Relaxed surfaces of In2O3 (R-3c)

Miller indices refer to the conventional cell with roughly a = 5.5 Å, c = 14.5 Å. A slab's termination, or an adsorbate's site, needn't be the most stable one. Unless it was free, the lattice is the bulk crystal's, which may come from another functional.

A (01-12) slab (12 In and 18 O atoms), relaxed in r2SCAN+rVV10:
30
Lattice="5.4975 0 0 0 5.7791 0 0 0 24.6553" pbc="T T F"
O 3.569 1.062 7.192
O 4.677 3.952 7.192
In 5.377 1.997 7.558
In 2.87 4.886 7.558
O 1.115 0.388 8.229
O 1.634 3.277 8.229
In 2.732 1.685 9.154
In 0.016 4.574 9.154
O 4.677 2.488 9.572
O 3.57 5.377 9.572
O 1.925 1.456 11.118
O 0.823 4.346 11.118
In 0 2.274 11.493
In 2.749 5.164 11.493
O 4.371 0.687 12.328
O 3.875 3.577 12.328
In 2.749 1.989 13.162
In 0 4.879 13.162
O 0.823 2.807 13.537
O 1.925 5.697 13.537
O 3.57 1.776 15.083
O 4.677 4.665 15.083
In 0.016 2.579 15.502
In 2.732 5.468 15.502
O 1.115 0.986 16.427
O 1.634 3.876 16.427
In 2.87 2.267 17.097
In 5.377 5.156 17.097
O 3.569 0.312 17.463
O 4.677 3.201 17.463

A (21-34) slab (28 In and 42 O atoms), relaxed in r2SCAN+rVV10:
70
Lattice="5.7791 0 0 -0.5496 13.5722 0 0 0 26.576" pbc="T T F"
O 3.975 13.274 7.203
O 4.756 9.878 7.563
O 2.749 6.831 8.258
In 4.077 11.614 8.331
In 4.261 8.143 8.371
In 4.812 1.231 8.47
O 5.475 6.433 8.539
In 3.942 5.031 8.684
O 2.023 4.237 8.779
O 1.021 1.022 9.141
O 4.884 3.178 9.205
In 1.373 6.101 9.716
O 3.856 0.031 9.897
O 2.53 10.978 9.896
O -0.258 11.498 9.928
In 1.304 12.932 10.02
In 1.218 2.896 10.096
In 0.88 9.675 10.283
O 4.644 8.814 10.403
O 3.508 5.579 10.786
O 1.685 7.878 10.962
O 0.587 4.745 11.276
O 2.783 2.475 11.527
In 4.044 10.691 11.473
In 4.371 3.871 11.626
In 4.102 0.689 11.847
O 5.672 2.095 11.798
In 3.743 7.42 11.768
O 1.469 13.338 12.078
O 0.364 10.19 12.333
O 4.298 12.432 12.641
O 3.202 9.329 12.876
In 1.488 1.683 13.135
O 5.365 7.028 13.128
In 0.906 5.242 13.322
In 1.159 8.437 13.254
O 2.479 6.65 13.448
In 0.578 11.995 13.441
O 4.642 4.349 13.7
O 3.547 1.246 13.935
O 1.701 3.489 14.243
O 0.596 0.34 14.498
In 3.742 12.989 14.729
In 4.102 6.258 14.808
O 2.173 11.583 14.778
In 3.473 9.807 14.95
O 5.061 11.203 15.049
In 3.8 2.987 15.103
O 1.478 8.934 15.3
O 0.38 5.8 15.614
O 4.336 8.099 15.79
O 3.2 4.864 16.173
In 1.186 4.003 16.293
In 0.848 10.782 16.48
In 0.761 0.746 16.556
O 2.323 2.18 16.648
O 4.538 0.075 16.679
O 5.315 2.7 16.68
In 0.692 7.577 16.86
O 2.96 10.5 17.371
O 1.044 12.656 17.435
O 0.042 9.441 17.797
In 3.902 8.647 17.892
O 2.369 7.245 18.037
In 3.032 12.447 18.106
In 3.767 2.064 18.245
In 3.583 5.536 18.205
O 5.095 6.847 18.318
O 3.088 3.8 19.013
O 3.869 0.405 19.373

A (22-43) slab (32 In and 48 O atoms), relaxed in r2SCAN+rVV10:
80
Lattice="9.5219 0 0 1.587 10.0425 0 0 0 25.0859" pbc="T T F"
O 8.341 0.324 7.372
O 1.827 1.511 7.469
O 4.686 1.389 7.598
In 4.734 9.907 7.9
In 10.718 8.428 7.962
In 6.323 0.128 8.136
O 6.356 8.71 8.126
O 1.611 6.363 8.369
In 9.533 1.742 8.459
O 3.152 8.684 8.567
In 3.222 2.619 8.657
O 7.781 5.753 8.747
O 5.058 5.941 8.768
O 8.905 8.313 8.847
In 6.36 4.328 9.28
In 9.647 5.237 9.305
O 8.081 3.019 9.384
O 1.371 3.436 9.456
In 3.33 6.624 9.637
In 6.539 7.299 9.655
O 3.082 0.796 9.927
O 4.728 3.199 9.961
O 9.345 0.542 10.195
O 6.502 0.596 10.212
In 3.183 9.558 10.73
In 9.438 8.917 10.767
O 4.662 7.927 10.888
O 1.765 7.883 10.98
In 4.753 1.254 11.155
In 7.925 1.914 11.244
O 6.337 5.29 11.229
O 2.998 5.282 11.287
O 9.675 5.268 11.425
O 7.771 7.796 11.399
In 1.633 3.578 11.617
In 4.7 4.296 12.079
O 3.35 2.527 12.307
O 6.18 2.549 12.275
O 9.576 2.416 12.462
In 7.881 5.913 12.481
In 1.64 6.517 12.605
O 9.468 10.015 12.624
O 3.342 9.881 12.811
O 6.172 9.904 12.779
In 4.822 8.134 13.007
In 7.888 8.853 13.469
O 1.751 4.635 13.686
O 9.368 7.162 13.661
In 9.532 0.474 13.841
O 6.524 7.149 13.799
In 3.182 1.134 13.931
O 3.185 7.141 13.857
O 7.757 4.548 14.106
O 4.86 4.504 14.198
In 9.605 3.514 14.319
In 6.339 2.873 14.356
O 1.433 1.792 14.874
O 8.111 1.846 14.891
O 4.794 9.232 15.124
O 4.853 1.592 15.158
In 2.983 5.132 15.43
In 6.192 5.806 15.448
O 8.151 8.995 15.63
O 10.963 9.412 15.701
In 9.397 7.193 15.781
In 3.162 8.102 15.805
O 10.139 4.117 16.238
O 4.464 6.49 16.318
O 1.741 6.678 16.339
In 6.3 9.811 16.429
O 6.37 3.747 16.519
In 7.924 0.646 16.627
O 7.911 6.067 16.717
In 1.612 2.26 16.95
O 3.166 3.72 16.96
In 8.326 4.002 17.124
In 4.788 2.523 17.186
O 3.249 0.999 17.488
O 6.108 0.877 17.616
O 9.115 2.064 17.714

A (0001) slab (12 In and 18 O atoms), relaxed in r2SCAN+rVV10:
30
Lattice="5.4975 0 0 -2.7487 4.7609 0 0 0 28.1324" pbc="T T F"
In 0 0 7.874
O 3.519 0.103 7.987
O 1.078 1.662 7.987
O 3.649 2.996 7.987
In 0 3.174 8.926
In 2.749 1.587 9.374
O -0.836 1.724 10.416
O 1.673 3.175 10.416
O -0.838 4.623 10.416
In 0 0 11.352
In 0 3.174 11.968
O 0.801 1.422 12.869
O -1.917 3.356 12.869
O 1.117 4.743 12.869
In 2.749 1.587 13.689
In 0 0 14.444
O 1.948 0.165 15.263
O 4.381 1.605 15.263
O 1.917 2.991 15.263
In 0 3.174 16.164
In 2.749 1.587 16.781
O 0.838 1.725 17.716
O -1.673 3.173 17.716
O 0.836 4.624 17.716
In 0 0 18.759
In 0 3.174 19.206
O -0.77 1.484 20.145
O 1.849 3.352 20.145
O -1.078 4.686 20.145
In 2.749 1.587 20.258

A (21-37) slab (32 In and 48 O atoms), relaxed in r2SCAN+rVV10:
80
Lattice="9.6872 0 0 1.232 9.6085 0 0 0 25.208" pbc="T T F"
O 9.625 5.53 7.166
O 6.939 7.462 7.474
O 7.583 3.266 7.583
O 5.534 5.099 7.554
In 7.682 5.444 7.661
In 4.901 6.983 7.789
In 5.53 2.99 7.987
O 5.674 0.972 8.38
O 3.512 3.269 8.521
In 8.052 8.878 8.5
O 0.872 0.955 8.664
In 8.972 2.329 8.74
O 4.299 8.655 8.672
O 2.802 6.349 8.871
In 0.741 5.682 9.004
O 9.867 7.952 9.182
In 2.221 8.55 9.24
O 0.665 3.615 9.651
In 2.306 2.097 9.759
O 8.14 5.709 9.789
In 3.928 4.819 9.934
O 7.881 1.141 10.04
O 5.728 3.442 10.13
O 7.225 8.676 10.453
In 5.773 1.343 10.589
In 5.149 8.341 10.647
O 3.692 0.911 10.868
O 5.218 6.206 10.907
In 6.971 4.711 11.232
In 8.748 7.358 11.161
O 3.012 8.417 11.197
O 0.808 5.997 11.267
O 2.871 3.748 11.362
O 0.991 1.694 11.688
In 0.726 3.919 11.853
In 8.656 1.152 11.99
O 8.369 3.371 12.153
O 9.951 8.667 12.356
In 2.379 0.447 12.634
O 6.482 1.297 12.598
O 7.557 6.339 12.61
In 1.973 7.189 12.574
O 5.32 8.578 12.852
O 5.67 4.265 13.055
In 5.383 6.483 13.218
In 3.626 3.717 13.355
O 3.361 5.941 13.52
O 1.481 3.888 13.846
O 3.544 1.638 13.941
In 5.291 0.278 14.047
In 7.069 2.925 13.976
O 2.572 8.827 14.011
O 8.821 1.43 14.301
O 10.347 6.725 14.34
In 8.266 6.293 14.619
In 10.122 8.903 14.561
O 8.046 8.569 14.755
O 8.311 4.194 15.078
O 6.158 6.495 15.168
In 0.423 2.816 15.274
O 5.899 1.927 15.419
In 2.046 5.539 15.449
O 3.686 4.021 15.557
In 3.363 8.694 15.968
O 5.404 9.293 16.026
In 3.611 1.954 16.204
O 1.549 1.286 16.337
In 5.067 5.307 16.468
O 3.48 6.68 16.544
O 1.285 8.59 16.536
O 0.84 4.367 16.687
In 7.219 8.366 16.708
O 8.365 6.664 16.828
In 8.509 4.646 17.221
In 9.138 0.653 17.419
In 6.357 2.192 17.547
O 6.456 4.37 17.625
O 7.1 0.174 17.734
O 8.505 2.537 17.654
O 4.414 2.106 18.042

A (11-20) slab (16 In and 24 O atoms), relaxed in r2SCAN+rVV10:
40
Lattice="5.7791 0 0 0.5496 7.9573 0 0 0 24.8253" pbc="T T F"
O 3.302 5.968 7.195
O 0.877 0.828 7.551
O 5.177 3.15 7.551
In 4.713 1.175 8.338
In 1.341 2.803 8.338
In 4.747 5.059 8.259
In 1.856 6.877 8.259
O 1.16 4.824 9.003
O 5.443 7.112 9.003
O 3.027 1.989 9.326
O 0.137 1.989 10.037
O 4.054 4.79 10.257
O 2.55 7.146 10.257
In 1.975 5.131 10.995
In 4.628 6.805 10.995
In 1.743 1.111 11.071
In 4.31 2.868 11.071
O 3.816 0.807 11.811
O 2.238 3.171 11.811
O 0.412 5.968 12.141
O 3.302 5.968 12.685
O 0.926 0.807 13.014
O 5.128 3.171 13.014
In 4.633 1.111 13.755
In 1.421 2.868 13.755
In 4.865 5.131 13.83
In 1.738 6.805 13.83
O 1.164 4.79 14.568
O 5.439 7.146 14.568
O 3.027 1.989 14.788
O 0.137 1.989 15.499
O 4.05 4.824 15.823
O 2.554 7.112 15.823
In 1.824 1.175 16.488
In 4.23 2.803 16.488
In 1.858 5.059 16.566
In 4.746 6.877 16.566
O 3.767 0.828 17.274
O 2.287 3.15 17.274
O 0.412 5.968 17.63

A (1 0 -1 10) slab (32 In and 48 O atoms), relaxed in r2SCAN+rVV10:
80
Lattice="5.4975 0 0 0 16.5884 0 0 0 26.8148" pbc="T T F"
O 4.726 4.11 7.575
O 1.961 2.263 7.906
O 2.028 5.979 8.082
In 0.022 5.863 8.226
In 2.805 4.072 8.444
O 4.52 7.567 8.542
In 0.065 2.488 8.697
O 1.917 8.979 8.925
O 0.468 0.408 8.999
In 2.747 10.714 9.47
O 4.744 10.793 9.488
In 2.454 0.878 9.697
O 3.789 2.512 9.809
In 2.793 7.19 9.777
In 0.029 8.886 9.818
O 1.704 12.356 9.92
O 1.093 3.983 9.997
O 3.709 5.287 10.274
O 4.626 13.676 10.331
In 5.462 15.488 10.277
O 2.002 15.513 10.761
O 0.898 7.099 10.873
In 0.018 11.883 11.205
In 2.761 13.577 11.234
O 4.256 0.231 11.328
O 3.871 8.503 11.283
In 0.029 5.228 11.384
In 2.768 3.559 11.458
O 1.828 1.624 11.65
O 0.923 9.921 11.673
O 3.584 11.704 12.221
O 4.646 3.507 12.434
In 5.405 1.543 12.511
In 2.808 9.772 12.679
O 1.072 13.125 12.669
O 1.692 4.775 12.787
In 0.05 8.13 12.763
In 2.683 16.387 12.753
O 3.528 14.453 13.132
O 4.761 6.192 13.244
O 0.737 16.245 13.57
O 1.969 7.984 13.683
O 3.805 1.074 14.028
In 2.814 6.05 14.062
O 4.425 9.312 14.145
In 2.689 12.665 14.135
In 5.447 14.307 14.051
In 0.093 4.306 14.304
O 0.851 2.341 14.381
O 1.913 10.733 14.593
O 4.575 12.516 15.142
O 3.67 4.224 15.165
In 5.468 0.621 15.431
In 2.729 2.289 15.357
O 1.242 5.617 15.487
O 1.627 13.934 15.531
In 2.737 8.86 15.581
In 5.479 10.554 15.61
O 4.6 15.338 15.941
O 3.495 6.923 16.053
O 1.788 0.561 16.541
In 0.035 6.949 16.538
O 0.871 8.761 16.484
O 4.405 1.865 16.818
O 3.794 10.081 16.895
O 1.709 3.337 17.006
In 5.468 13.551 16.997
In 2.705 15.247 17.038
In 3.044 4.97 17.118
O 0.754 11.644 17.327
In 2.751 11.723 17.345
O 5.029 5.441 17.816
O 3.581 13.458 17.89
In 5.432 3.361 18.118
O 0.977 14.87 18.272
In 2.692 1.776 18.37
In 5.475 16.574 18.589
O 3.469 16.458 18.733
O 3.537 3.585 18.909
O 0.771 1.738 19.24

A (10-14) slab (16 In and 24 O atoms), relaxed in r2SCAN+rVV10:
40
Lattice="5.4975 0 0 0 7.9762 0 0 0 25.8707" pbc="T T F"
O 1.701 6.312 7.263
O 0.72 3.51 8.037
O 4.712 7.761 8.079
In 0.115 5.668 8.305
In 0.061 1.559 8.535
In 2.792 7.241 8.695
In 2.615 3.438 8.91
O 2.051 1.276 9.108
O 3.726 5.188 9.131
O 4.325 2.423 10.014
O 1.167 6.334 10.106
O 3.588 7.475 10.906
O 1.938 3.535 10.951
In 2.756 1.403 11.252
In 2.758 5.481 11.331
In 5.474 3.151 11.676
In 0.014 7.101 11.702
O 0.802 1.078 12.018
O 4.675 5.059 12.112
O 3.869 2.171 12.887
O 1.629 6.203 12.984
O 0.822 3.316 13.759
O 4.695 7.297 13.853
In 5.484 1.273 14.169
In 0.024 5.224 14.194
In 2.739 2.893 14.539
In 2.742 6.971 14.618
O 3.56 4.839 14.92
O 1.91 0.899 14.965
O 4.33 2.041 15.765
O 1.172 5.951 15.857
O 1.772 3.186 16.739
O 3.446 7.099 16.762
In 2.882 4.936 16.961
In 2.706 1.134 17.176
In 5.436 6.816 17.336
In 5.383 2.707 17.566
O 0.786 0.614 17.791
O 4.778 4.865 17.833
O 3.796 2.062 18.607
